Relaxed structures from a DFT study of interstitial H in amorphous In-Zn oxide (In:Zn = 1:5)

They can include metastable forms and reference structures, such as a clean host or a free molecule. Learned potentials proposed many of the starting structures, and made any amorphous part.

A periodic cell (HIn12O78Zn60, charge +1), relaxed in r2SCAN:
151
Lattice="12.3083 0 0 0 12.3083 0 0 0 12.3083" pbc="T T T"
O 1.493 9.706 0.047
O 11.125 3.136 0.149
O 2.774 5.03 0.103
Zn 9.791 8.077 0.087
O 0.398 0.291 0.168
Zn 7.425 6.172 0.213
Zn 8.572 10.944 0.279
Zn 6.09 12.248 0.294
O 9.727 5.586 0.393
Zn 6.286 2.842 0.669
O 0.347 6.808 0.73
Zn 9.473 2.011 0.834
O 3.315 8.154 1.001
Zn 11.208 11.664 1.016
O 2.99 1.522 1.151
Zn 3.159 10.123 1.151
Zn 2.947 3.458 1.316
O 4.854 3.964 1.335
In 11.661 5.012 1.377
O 4.873 11.012 1.37
In 0.247 8.754 1.478
In 2.292 6.394 1.633
O 7.967 2.924 1.681
Zn 1.375 0.515 1.817
Zn 5.045 7.62 1.752
Zn 8.761 4.637 1.941
O 9.809 7.994 2.008
O 10.392 0.818 2.094
O 6.012 1.05 2.077
O 8.264 10.778 2.211
O 1.381 4.483 2.341
O 7.328 5.899 2.312
O 11.754 10.353 2.426
Zn 6.392 10.509 2.5
O 2.479 11.316 2.592
In 4.187 0.325 2.655
O 10.446 3.951 2.752
Zn 5.562 4.951 2.842
Zn 8.024 7.651 2.888
O 6.245 8.562 2.907
O 4.051 6.264 2.96
Zn 9.822 9.672 2.964
H 10.789 6.93 3.073
Zn 11.248 2.154 3.243
O 1.485 8.184 3.186
Zn 9.039 12.268 3.18
Zn 6.999 2.231 3.278
O 11.483 6.319 3.437
O 0.49 0.962 3.523
Zn 2.182 9.98 3.987
Zn 11.99 11.448 4.053
O 5.823 3.526 4.194
Zn 1.551 4.376 4.21
O 8.146 1.126 4.398
Zn 3.122 7.194 4.363
O 5.789 11.106 4.432
O 10.134 11.09 4.389
Zn 10.586 4.782 4.506
Zn 0.351 7.393 4.607
O 8.727 8.534 4.554
O 3.672 0.891 4.743
Zn 5.633 9.099 4.658
O 3.604 8.974 4.869
O 10.971 2.853 5.075
In 1.634 0.955 5.325
O 1.834 6.021 5.257
O 1.216 11.146 5.285
Zn 4.683 2.439 5.514
O 1.619 3.079 5.54
Zn 7.195 12.129 5.455
Zn 9.31 2.074 5.624
Zn 8.411 7.196 5.815
O 11.82 8.646 5.801
Zn 4.611 11.812 5.849
Zn 6.375 4.381 5.855
O 10.021 5.878 5.954
In 9.823 9.777 5.992
O 8.005 3.378 6.33
O 5.861 1.091 6.487
O 5.742 8.612 6.518
Zn 12.234 2.878 6.554
O 7.2 5.957 6.582
O 4.506 4.029 6.685
O 8.058 10.909 6.687
Zn 2.842 5.143 6.844
Zn 3.764 8.887 6.824
Zn 0.548 10.051 6.849
Zn 11.047 7.281 6.987
O 11.149 11.011 7.22
O 0.862 1.229 7.39
O 9.265 1.301 7.427
In 9 4.786 7.442
O 9.318 8.141 7.438
Zn 5.829 6.956 7.484
Zn 7.345 1.938 7.64
O 3.625 6.901 7.613
Zn 6.564 10.007 7.577
O 4.665 11.008 7.655
O 10.954 3.791 7.766
O 2.187 9.461 7.82
Zn 9.406 11.768 7.884
O 0.055 6.862 8.247
O 1.786 4.262 8.331
Zn 5.113 0.514 8.382
Zn 1.809 7.636 8.377
Zn 12.261 4.965 8.482
Zn 12.192 12.195 8.527
Zn 1.973 2.278 8.631
Zn 4.704 3.619 8.642
Zn 10.288 2.273 8.741
O 6.627 3.379 8.873
O 3.859 1.84 9.002
O 6.886 0.538 9.16
Zn 3.361 10.416 9.201
O 7.213 9.384 9.278
O 8.978 5.58 9.382
O 6.285 6.808 9.359
In 8.699 7.776 9.44
Zn 4.233 6.824 9.56
O 0.27 10.721 9.689
O 9.459 11.299 9.742
Zn 6.98 5.047 9.829
O 11.469 1.216 9.863
O 4.122 4.921 10.036
Zn 7.508 11.221 9.979
O 4.141 8.773 10.186
O 9.078 2.683 10.275
O 1.859 7.009 10.287
Zn 7.131 2.125 10.394
Zn 12.155 7.035 10.401
Zn 10.914 10.096 10.38
In 2 4.767 10.502
O 12.056 5.037 10.485
O 10.601 8.116 10.528
O 3.068 11.704 10.627
Zn 9.789 0.673 10.712
O 1.814 2.572 10.713
In 10.042 4.412 10.993
In 6.137 8.646 11.018
In 3.525 1.352 11.169
Zn 1.23 11.299 11.223
Zn 0.078 1.991 11.472
O 8.063 7.765 11.507
Zn 2.66 8.352 11.451
O 5.591 1.572 11.594
O 6.836 4.479 11.674
O 6.816 10.618 11.727
Zn 4.838 5.117 11.956
O 8.525 0.592 12.124
O 5.574 6.988 12.304
O 10.357 10.226 12.302

A periodic cell (HIn12O78Zn60, charge +1), relaxed in HSE06:
151
Lattice="12.3083 0 0 0 12.3083 0 0 0 12.3083" pbc="T T T"
O 1.517 9.711 0.048
O 11.138 3.135 0.148
O 2.772 4.997 0.082
Zn 9.768 8.169 0.085
O 0.394 0.282 0.165
Zn 7.409 6.186 0.216
Zn 8.539 11.005 0.29
Zn 6.038 12.242 0.283
O 9.741 5.554 0.389
Zn 6.272 2.832 0.683
Zn 9.471 2.014 0.841
O 0.374 6.804 0.795
O 3.28 8.135 1.027
Zn 11.21 11.646 1.009
O 2.988 1.505 1.147
Zn 3.174 10.122 1.155
Zn 2.95 3.435 1.31
O 4.845 3.964 1.337
In 11.655 5.018 1.38
O 4.874 11.012 1.389
In 0.352 8.751 1.514
In 2.316 6.334 1.607
O 7.959 2.92 1.689
Zn 1.376 0.507 1.811
Zn 5.032 7.617 1.756
Zn 8.759 4.633 1.92
O 9.77 7.986 2
O 10.391 0.811 2.087
O 5.987 1.052 2.086
O 8.258 10.791 2.214
O 1.386 4.466 2.336
O 7.321 5.896 2.307
O 11.759 10.321 2.399
Zn 6.393 10.511 2.527
In 4.173 0.331 2.649
O 2.489 11.313 2.598
O 10.453 3.962 2.747
Zn 5.565 4.939 2.842
Zn 8.006 7.654 2.889
O 6.228 8.563 2.915
Zn 9.819 9.661 2.948
O 4.037 6.25 2.951
H 10.783 6.936 3.063
Zn 11.249 2.154 3.233
O 1.496 8.22 3.245
Zn 9.06 12.259 3.195
Zn 7 2.217 3.283
O 11.468 6.333 3.443
O 0.486 0.951 3.517
Zn 2.209 10 4.021
Zn 12.001 11.43 4.025
O 5.831 3.525 4.204
Zn 1.576 4.389 4.209
Zn 3.102 7.212 4.331
O 8.153 1.119 4.403
O 10.151 11.064 4.377
Zn 10.584 4.785 4.504
O 5.798 11.101 4.451
Zn 0.338 7.393 4.612
O 8.721 8.533 4.563
O 3.663 0.887 4.739
Zn 5.636 9.101 4.675
O 3.618 8.971 4.886
O 10.957 2.852 5.062
In 1.629 0.953 5.308
O 1.842 6.023 5.256
O 1.213 11.158 5.287
Zn 4.684 2.438 5.508
O 1.609 3.06 5.509
Zn 7.197 12.131 5.462
Zn 9.301 2.079 5.635
Zn 8.434 7.197 5.831
O 11.809 8.645 5.811
Zn 4.615 11.819 5.85
Zn 6.38 4.372 5.872
O 10.032 5.88 5.964
In 9.823 9.774 5.983
O 8.014 3.388 6.357
O 5.862 1.093 6.487
Zn 12.23 2.867 6.53
O 5.749 8.606 6.532
O 7.211 5.953 6.576
O 4.508 4.025 6.688
O 8.065 10.9 6.68
Zn 2.856 5.156 6.849
Zn 3.767 8.863 6.833
Zn 0.545 10.051 6.843
Zn 11.042 7.297 7.007
O 11.142 11.005 7.215
O 0.865 1.229 7.37
O 9.265 1.304 7.432
In 9.014 4.797 7.439
Zn 5.86 6.956 7.49
O 9.317 8.147 7.455
O 3.624 6.903 7.629
Zn 6.574 10.001 7.579
Zn 7.349 1.943 7.657
O 10.963 3.798 7.746
O 4.669 11.012 7.658
O 2.187 9.459 7.822
Zn 9.405 11.768 7.869
O 0.06 6.859 8.247
O 1.79 4.263 8.329
Zn 5.12 0.515 8.378
Zn 1.814 7.64 8.395
Zn 12.268 4.96 8.48
Zn 12.18 12.203 8.521
Zn 1.973 2.28 8.615
Zn 4.703 3.613 8.648
Zn 10.291 2.292 8.73
O 6.619 3.368 8.891
O 3.854 1.834 8.994
O 6.885 0.533 9.166
Zn 3.373 10.415 9.198
O 7.219 9.374 9.284
O 8.988 5.582 9.371
O 6.29 6.797 9.363
In 8.701 7.77 9.448
Zn 4.251 6.819 9.562
O 0.26 10.736 9.691
O 9.45 11.318 9.729
O 11.467 1.231 9.85
Zn 7.002 5.034 9.834
O 4.115 4.921 10.034
Zn 7.511 11.214 9.986
O 4.149 8.77 10.198
O 9.086 2.712 10.26
O 1.848 7.005 10.3
Zn 7.134 2.109 10.403
Zn 12.135 7.034 10.364
Zn 10.897 10.113 10.367
In 2.002 4.766 10.489
O 12.056 5.037 10.479
O 10.592 8.132 10.518
O 3.072 11.712 10.621
Zn 9.779 0.689 10.684
O 1.821 2.573 10.707
In 10.059 4.406 10.997
In 6.144 8.646 11.012
In 3.517 1.354 11.144
Zn 1.236 11.297 11.216
Zn 0.082 1.984 11.466
O 8.057 7.764 11.502
Zn 2.671 8.336 11.459
O 5.565 1.572 11.597
O 6.829 4.489 11.683
O 6.795 10.621 11.722
Zn 4.846 5.11 11.95
O 8.513 0.633 12.095
O 5.556 7.009 12.299
O 10.304 10.254 12.284

A periodic cell (HIn12O78Zn60, charge +1), relaxed in r2SCAN:
151
Lattice="12.3083 0 0 0 12.3083 0 0 0 12.3083" pbc="T T T"
Zn 9.764 8.484 0.045
O 0.434 0.241 0.127
O 2.783 4.906 0.059
Zn 6.088 12.281 0.247
O 9.727 5.475 0.28
Zn 7.134 6.224 0.315
Zn 8.528 11.066 0.278
Zn 6.27 2.842 0.624
Zn 9.377 1.915 0.807
Zn 3.268 10.241 0.936
O 0.398 6.939 0.991
Zn 11.257 11.649 1.008
O 3.067 1.406 1.078
O 3.053 8.1 1.125
O 4.947 10.966 1.331
Zn 3.027 3.317 1.427
O 4.88 3.953 1.355
In 0.816 8.893 1.627
O 7.918 2.852 1.67
In 2.29 6.124 1.664
Zn 1.426 0.504 1.766
Zn 4.888 7.715 1.788
O 9.832 7.797 1.91
O 6.011 0.99 2.049
Zn 8.612 4.553 2.008
In 11.154 6.035 1.988
O 10.366 0.786 2.074
O 8.359 10.66 2.181
O 7.274 5.891 2.303
O 11.782 10.272 2.346
O 1.779 4.29 2.512
Zn 6.469 10.495 2.478
O 2.504 11.249 2.539
In 4.216 0.245 2.665
O 10.351 4.208 2.725
Zn 5.466 4.933 2.905
Zn 7.981 7.62 2.899
O 6.236 8.563 2.874
Zn 9.944 9.516 2.946
O 4.087 6.321 2.983
Zn 11.257 2.233 3.079
Zn 9.092 12.166 3.205
Zn 6.954 2.168 3.267
O 0.481 0.96 3.422
O 1.533 8.341 3.517
O 12.061 5.881 3.909
Zn 12.035 11.426 3.973
Zn 2.295 10.097 4.124
O 5.819 3.486 4.188
O 8.133 1.056 4.338
Zn 1.391 4.618 4.324
O 10.2 10.985 4.339
Zn 3.161 7.3 4.363
O 5.801 11.124 4.367
O 8.78 8.464 4.497
Zn 10.648 4.718 4.641
O 3.656 0.862 4.716
Zn 5.713 9.11 4.664
Zn 0.433 7.404 4.845
O 3.732 9.075 4.928
O 10.936 2.771 4.951
In 1.604 1.036 5.245
O 1.199 11.221 5.301
O 2.038 6.149 5.447
Zn 9.269 2.054 5.538
Zn 4.657 2.415 5.496
O 1.544 3.13 5.52
Zn 7.176 12.12 5.452
Zn 8.38 7.188 5.827
Zn 4.592 11.763 5.812
Zn 6.363 4.353 5.851
O 11.784 8.668 5.899
O 9.963 5.874 6
In 9.836 9.752 5.985
O 7.995 3.353 6.3
O 5.837 1.059 6.454
Zn 12.189 2.858 6.473
O 5.865 8.565 6.505
O 7.185 5.92 6.596
O 8.06 10.874 6.638
O 4.527 3.991 6.682
Zn 2.935 5.164 6.877
Zn 3.851 8.879 6.862
Zn 0.554 10.073 6.872
Zn 10.986 7.26 7.026
O 11.126 11.021 7.205
O 0.853 1.239 7.337
O 9.225 1.264 7.323
O 9.263 8.136 7.449
In 8.954 4.75 7.464
Zn 5.844 6.923 7.519
Zn 7.322 1.92 7.607
Zn 6.61 9.971 7.585
O 4.679 10.942 7.614
O 10.949 3.776 7.688
O 3.739 6.935 7.699
O 2.203 9.427 7.802
Zn 9.386 11.758 7.843
O 0.071 6.841 8.208
Zn 5.062 0.473 8.336
O 1.828 4.274 8.327
Zn 12.294 4.929 8.387
Zn 1.847 7.602 8.371
Zn 12.196 12.21 8.445
Zn 10.304 2.205 8.595
Zn 1.961 2.283 8.568
Zn 4.701 3.604 8.64
O 6.617 3.367 8.858
O 3.846 1.828 8.955
O 6.841 0.49 9.092
Zn 3.354 10.369 9.187
O 7.232 9.366 9.312
O 9.017 5.527 9.418
O 6.39 6.797 9.402
In 8.642 7.705 9.455
Zn 4.307 6.817 9.624
O 0.286 10.715 9.599
O 9.437 11.356 9.708
O 11.458 1.19 9.765
Zn 7.029 4.988 9.863
O 4.125 4.921 10.015
Zn 7.506 11.224 9.963
O 9.018 2.644 10.068
O 4.146 8.756 10.218
Zn 10.897 10.151 10.25
Zn 7.109 2.041 10.336
O 1.793 6.998 10.299
Zn 12.08 7.032 10.274
O 12.055 5.021 10.396
In 1.969 4.744 10.485
O 10.559 8.168 10.48
O 3.119 11.699 10.571
Zn 9.747 0.758 10.658
O 1.782 2.531 10.652
In 10.17 4.209 10.91
In 6.145 8.677 11.043
In 3.51 1.359 11.121
Zn 1.247 11.34 11.101
Zn 0.076 1.909 11.409
O 5.569 1.596 11.549
Zn 2.671 8.257 11.471
O 8.085 7.688 11.633
O 6.767 4.535 11.714
O 6.808 10.618 11.705
Zn 4.765 5.056 11.944
O 8.351 0.633 12.005
H 9.325 6.28 12.209
O 1.647 9.808 12.237
O 10.296 10.36 12.199
O 10.894 2.784 12.254
O 5.389 7.092 12.306

A periodic cell (HIn12O78Zn60, charge +1), relaxed in HSE06:
151
Lattice="12.3083 0 0 0 12.3083 0 0 0 12.3083" pbc="T T T"
O 2.773 4.916 0.048
Zn 9.76 8.479 0.036
O 0.427 0.235 0.13
Zn 6.064 12.274 0.243
O 9.729 5.482 0.259
Zn 7.127 6.224 0.299
Zn 8.517 11.076 0.287
Zn 6.249 2.829 0.641
Zn 9.363 1.909 0.812
O 0.4 6.943 1.017
Zn 3.274 10.222 0.974
Zn 11.254 11.639 1.008
O 3.057 1.413 1.079
O 3.06 8.097 1.13
O 4.868 3.958 1.35
O 4.946 10.98 1.349
Zn 3.016 3.327 1.416
In 2.295 6.125 1.649
In 0.817 8.889 1.63
O 7.909 2.856 1.673
Zn 1.424 0.5 1.763
Zn 4.901 7.697 1.787
O 9.833 7.794 1.904
Zn 8.607 4.559 1.975
In 11.151 6.05 1.995
O 10.363 0.786 2.074
O 5.99 1.005 2.055
O 8.352 10.667 2.187
O 7.272 5.9 2.288
O 11.787 10.262 2.341
O 1.782 4.311 2.503
Zn 6.462 10.499 2.502
O 2.515 11.259 2.548
In 4.2 0.269 2.647
O 10.339 4.247 2.715
Zn 5.468 4.927 2.899
Zn 7.977 7.625 2.898
O 6.231 8.566 2.884
Zn 9.94 9.515 2.945
O 4.082 6.316 2.973
Zn 11.258 2.219 3.089
Zn 9.104 12.16 3.216
Zn 6.959 2.163 3.273
O 0.482 0.951 3.427
O 1.534 8.354 3.511
O 12.059 5.886 3.905
Zn 12.041 11.416 3.969
Zn 2.304 10.098 4.127
O 5.831 3.494 4.196
O 8.138 1.052 4.344
Zn 1.398 4.621 4.317
Zn 3.159 7.3 4.349
O 10.21 10.975 4.342
O 5.818 11.116 4.391
O 8.795 8.459 4.495
Zn 10.647 4.728 4.631
O 3.654 0.864 4.707
Zn 5.706 9.114 4.675
Zn 0.443 7.404 4.834
O 10.917 2.78 4.939
O 3.73 9.067 4.936
In 1.61 1.03 5.237
O 1.206 11.225 5.298
O 2.048 6.146 5.44
Zn 4.665 2.417 5.488
O 1.53 3.112 5.493
Zn 7.187 12.12 5.465
Zn 9.259 2.059 5.551
Zn 8.404 7.192 5.84
Zn 4.603 11.776 5.81
Zn 6.369 4.348 5.871
O 11.784 8.662 5.895
O 9.975 5.879 6.006
In 9.845 9.751 5.982
O 8.005 3.363 6.33
O 5.84 1.06 6.457
Zn 12.182 2.839 6.454
O 5.864 8.566 6.514
O 7.195 5.923 6.588
O 8.074 10.862 6.64
O 4.529 3.987 6.686
Zn 2.943 5.172 6.88
Zn 3.85 8.873 6.867
Zn 0.557 10.069 6.86
Zn 10.992 7.273 7.037
O 11.126 11.01 7.204
O 0.858 1.235 7.321
O 9.224 1.261 7.329
In 8.97 4.766 7.456
Zn 5.858 6.924 7.516
O 9.27 8.144 7.459
Zn 7.328 1.923 7.627
Zn 6.619 9.966 7.588
O 4.68 10.947 7.615
O 10.957 3.78 7.671
O 3.741 6.935 7.705
O 2.203 9.426 7.808
Zn 9.39 11.754 7.84
O 0.074 6.835 8.211
Zn 5.071 0.474 8.336
O 1.83 4.273 8.33
Zn 12.298 4.923 8.393
Zn 1.849 7.606 8.387
Zn 12.186 12.213 8.449
Zn 10.296 2.225 8.59
Zn 1.959 2.282 8.562
Zn 4.693 3.594 8.646
O 6.603 3.356 8.873
O 3.838 1.818 8.955
O 6.841 0.483 9.101
Zn 3.366 10.371 9.188
O 7.242 9.359 9.317
O 9.019 5.531 9.401
O 6.391 6.791 9.399
In 8.645 7.701 9.455
Zn 4.319 6.815 9.621
O 0.275 10.727 9.612
O 9.438 11.37 9.709
O 11.453 1.206 9.75
Zn 7.04 4.979 9.861
O 4.115 4.92 10.015
Zn 7.516 11.22 9.98
O 9.018 2.666 10.063
O 4.154 8.756 10.226
Zn 7.098 2.034 10.344
O 1.792 6.994 10.307
Zn 12.075 7.02 10.263
Zn 10.888 10.154 10.254
O 12.053 5.01 10.397
In 1.972 4.744 10.479
O 10.554 8.166 10.472
Zn 9.739 0.777 10.644
O 3.113 11.708 10.568
O 1.788 2.535 10.658
In 10.176 4.205 10.916
In 6.153 8.673 11.033
In 3.5 1.356 11.109
Zn 1.252 11.324 11.112
Zn 0.073 1.897 11.4
Zn 2.676 8.256 11.475
O 5.544 1.589 11.554
O 8.087 7.68 11.615
O 6.761 4.529 11.712
O 6.8 10.606 11.711
Zn 4.764 5.05 11.937
O 8.341 0.638 11.995
O 10.879 2.767 12.238
H 9.319 6.275 12.184
O 10.277 10.36 12.204
O 5.393 7.105 12.293
O 1.655 9.8 12.257

A periodic cell (HIn12O78Zn60, charge +1), relaxed in r2SCAN:
151
Lattice="12.3083 0 0 0 12.3083 0 0 0 12.3083" pbc="T T T"
O 2.843 4.991 0.05
O 5.504 7.092 0.028
Zn 9.752 8.292 0.023
Zn 8.556 11.122 0.099
O 0.372 0.281 0.153
O 11.131 3.12 0.203
Zn 7.396 6.29 0.279
Zn 6.028 12.282 0.27
O 9.766 5.604 0.502
Zn 6.338 2.964 0.555
Zn 9.491 2.026 0.856
O 0.385 6.76 0.93
Zn 3.134 10.212 1.002
Zn 11.242 11.573 1.036
O 3.01 1.453 1.098
O 3.097 8.133 1.073
Zn 2.976 3.385 1.312
O 4.862 3.929 1.342
O 4.805 11.013 1.262
In 0.662 8.73 1.532
In 11.659 5.006 1.604
O 7.925 2.902 1.654
In 2.332 6.192 1.658
Zn 1.361 0.517 1.784
Zn 4.921 7.707 1.769
O 9.304 8.407 1.865
Zn 8.711 4.635 1.952
H 8.499 9.872 2.016
O 10.341 0.716 2.068
O 8.123 10.804 2.061
O 6.068 0.798 2.178
O 1.478 4.288 2.285
O 7.273 5.898 2.337
O 11.838 10.207 2.402
Zn 6.23 10.638 2.545
In 4.127 0.333 2.629
O 2.451 11.287 2.571
O 10.316 3.872 2.804
Zn 5.535 4.925 2.855
Zn 7.869 7.658 2.931
O 6.155 8.654 2.897
O 4.069 6.283 2.96
Zn 11.177 2.084 3.23
Zn 6.999 2.15 3.228
Zn 10.258 9.273 3.243
Zn 9.095 12.097 3.224
O 1.505 8.234 3.404
O 0.457 0.923 3.475
O 12.007 5.73 3.749
Zn 12.041 11.411 4.012
Zn 2.221 10.022 4.058
O 5.835 3.462 4.164
Zn 1.297 4.54 4.23
O 8.176 1.038 4.356
Zn 3.128 7.24 4.37
O 10.198 10.939 4.351
O 8.817 8.46 4.544
O 5.784 11.092 4.476
Zn 10.614 4.659 4.596
O 3.644 0.889 4.717
Zn 0.333 7.283 4.676
Zn 5.635 9.093 4.691
O 3.646 9.021 4.912
O 10.951 2.705 5.085
In 1.601 1.014 5.286
O 1.214 11.187 5.311
O 1.985 6.054 5.364
Zn 4.669 2.43 5.489
O 1.56 3.118 5.481
Zn 7.155 12.153 5.473
Zn 9.266 2.02 5.626
Zn 6.384 4.35 5.808
Zn 8.418 7.14 5.805
O 11.771 8.632 5.768
Zn 4.554 11.803 5.837
O 9.986 5.839 5.972
In 9.787 9.762 6.063
O 7.992 3.351 6.327
O 5.838 1.084 6.477
Zn 12.232 2.884 6.536
O 5.787 8.586 6.526
O 7.186 5.92 6.563
O 4.546 3.999 6.69
O 8.054 10.928 6.688
Zn 2.898 5.119 6.829
Zn 0.536 10.032 6.833
Zn 3.788 8.865 6.85
Zn 11.022 7.242 6.962
O 11.136 11.014 7.209
O 0.882 1.246 7.377
O 9.296 8.12 7.439
O 9.256 1.333 7.465
In 8.974 4.753 7.47
Zn 5.828 6.913 7.473
Zn 6.547 10.014 7.562
O 4.646 10.997 7.64
Zn 7.321 1.947 7.652
O 10.966 3.808 7.725
O 3.686 6.913 7.655
O 2.174 9.435 7.808
Zn 9.416 11.808 7.873
O 0.055 6.869 8.212
O 1.808 4.277 8.331
Zn 5.076 0.512 8.357
Zn 1.838 7.591 8.352
Zn 12.275 4.963 8.458
Zn 12.211 12.228 8.477
Zn 1.974 2.299 8.622
Zn 10.32 2.322 8.743
Zn 4.748 3.628 8.652
O 6.663 3.367 8.93
O 3.864 1.864 8.989
O 6.851 0.551 9.133
Zn 3.323 10.405 9.183
O 6.354 6.81 9.346
O 7.196 9.399 9.264
O 9.007 5.582 9.399
In 8.636 7.748 9.425
Zn 4.305 6.839 9.575
O 0.272 10.745 9.626
O 9.446 11.354 9.73
O 11.511 1.245 9.845
Zn 7.026 5.04 9.854
Zn 7.491 11.233 9.893
O 4.154 4.945 10.017
O 4.141 8.78 10.194
O 9.131 2.764 10.267
O 1.814 7.013 10.283
Zn 12.107 7.056 10.31
Zn 10.91 10.131 10.302
Zn 7.224 2.05 10.415
In 2.01 4.784 10.48
O 12.061 5.056 10.458
O 10.575 8.162 10.495
O 3.069 11.73 10.58
Zn 9.84 0.728 10.685
O 1.815 2.581 10.709
In 6.13 8.717 11.033
In 3.538 1.374 11.132
In 10.091 4.459 11.081
Zn 1.211 11.374 11.146
Zn 2.673 8.303 11.439
Zn 0.083 2.022 11.49
O 8.029 7.798 11.49
O 5.595 1.621 11.605
O 6.83 4.607 11.722
O 6.787 10.701 11.664
O 8.473 0.743 12.015
Zn 4.839 5.167 11.96
O 1.531 9.767 12.236
O 10.294 10.339 12.21

A periodic cell (HIn12O78Zn60, charge +1), relaxed in HSE06:
151
Lattice="12.3083 0 0 0 12.3083 0 0 0 12.3083" pbc="T T T"
O 2.835 4.981 0.037
O 5.489 7.108 0.018
Zn 9.721 8.339 0.005
Zn 8.537 11.158 0.12
O 0.377 0.271 0.156
O 11.133 3.104 0.198
Zn 7.365 6.295 0.275
Zn 5.996 12.279 0.266
O 9.802 5.583 0.5
Zn 6.322 2.958 0.571
Zn 9.488 2.025 0.858
O 0.397 6.766 0.971
Zn 3.14 10.215 1.016
Zn 11.248 11.562 1.034
O 3.009 1.452 1.106
O 3.086 8.129 1.086
Zn 2.972 3.381 1.308
O 4.852 3.938 1.342
O 4.808 11.018 1.281
In 0.7 8.727 1.549
In 11.664 5.02 1.622
In 2.341 6.176 1.635
O 7.922 2.905 1.657
Zn 1.366 0.517 1.784
Zn 4.917 7.699 1.771
O 9.269 8.443 1.846
Zn 8.718 4.635 1.93
H 8.493 9.88 2.007
O 10.337 0.71 2.065
O 8.117 10.809 2.07
O 6.041 0.826 2.173
O 1.479 4.298 2.278
O 7.28 5.904 2.325
O 11.841 10.184 2.389
In 4.123 0.339 2.629
Zn 6.229 10.625 2.555
O 2.464 11.292 2.581
O 10.326 3.882 2.796
Zn 5.54 4.921 2.852
O 4.056 6.275 2.945
Zn 7.861 7.671 2.925
O 6.141 8.649 2.91
Zn 7.002 2.148 3.232
Zn 11.176 2.085 3.223
Zn 10.25 9.27 3.229
Zn 9.104 12.095 3.231
O 1.506 8.254 3.422
O 0.452 0.914 3.473
O 12.012 5.727 3.756
Zn 12.043 11.4 3.998
Zn 2.23 10.029 4.073
O 5.846 3.472 4.173
Zn 1.31 4.541 4.226
Zn 3.122 7.243 4.348
O 10.203 10.927 4.347
O 8.177 1.033 4.361
O 8.836 8.447 4.542
O 5.782 11.098 4.479
Zn 10.624 4.657 4.597
O 3.636 0.891 4.715
Zn 0.349 7.276 4.681
Zn 5.62 9.108 4.701
O 3.643 9.014 4.924
O 10.935 2.703 5.076
In 1.598 1.008 5.271
O 1.211 11.193 5.307
O 2.002 6.048 5.359
Zn 4.673 2.434 5.483
O 1.543 3.097 5.457
Zn 7.155 12.152 5.477
Zn 9.256 2.023 5.637
Zn 6.391 4.344 5.83
Zn 8.446 7.138 5.817
O 11.771 8.622 5.772
Zn 4.559 11.816 5.84
O 10.003 5.84 5.983
In 9.793 9.757 6.053
O 8.004 3.361 6.357
O 5.841 1.087 6.477
Zn 12.222 2.861 6.52
O 5.786 8.585 6.531
O 7.198 5.923 6.554
O 4.549 3.996 6.696
O 8.059 10.913 6.675
Zn 2.912 5.133 6.837
Zn 0.535 10.029 6.823
Zn 3.785 8.847 6.857
Zn 11.021 7.259 6.982
O 11.129 11.004 7.204
O 0.887 1.241 7.363
O 9.297 8.131 7.447
O 9.255 1.331 7.47
In 8.993 4.766 7.467
Zn 5.851 6.917 7.47
Zn 6.554 10.005 7.563
O 4.649 11.004 7.642
Zn 7.327 1.952 7.669
O 10.976 3.809 7.714
O 3.686 6.915 7.667
O 2.173 9.435 7.813
Zn 9.409 11.802 7.856
O 0.059 6.863 8.218
O 1.813 4.277 8.334
Zn 5.087 0.513 8.357
Zn 1.838 7.6 8.376
Zn 12.282 4.958 8.46
Zn 12.2 12.232 8.475
Zn 1.977 2.301 8.61
Zn 10.316 2.337 8.739
Zn 4.746 3.62 8.661
O 6.653 3.355 8.948
O 3.859 1.855 8.987
O 6.853 0.541 9.138
Zn 3.337 10.409 9.182
O 6.357 6.796 9.341
O 7.198 9.39 9.268
O 9.014 5.584 9.386
In 8.634 7.739 9.424
Zn 4.321 6.836 9.574
O 0.263 10.756 9.631
O 9.438 11.362 9.715
O 11.505 1.253 9.834
Zn 7.048 5.027 9.859
Zn 7.495 11.225 9.906
O 4.145 4.945 10.018
O 4.149 8.78 10.205
O 9.137 2.786 10.261
O 1.808 7.01 10.296
Zn 12.091 7.049 10.296
Zn 10.896 10.138 10.288
Zn 7.221 2.038 10.421
In 2.012 4.784 10.473
O 12.063 5.051 10.456
O 10.563 8.17 10.483
O 3.071 11.737 10.583
Zn 9.831 0.73 10.662
O 1.823 2.582 10.71
In 6.135 8.718 11.026
In 3.53 1.374 11.117
In 10.114 4.444 11.091
Zn 1.216 11.36 11.147
Zn 2.677 8.298 11.445
Zn 0.087 2.008 11.483
O 8.018 7.787 11.476
O 5.571 1.619 11.608
O 6.821 4.606 11.727
O 6.779 10.695 11.668
O 8.465 0.764 11.994
Zn 4.837 5.16 11.952
O 10.268 10.366 12.196
O 1.542 9.763 12.25
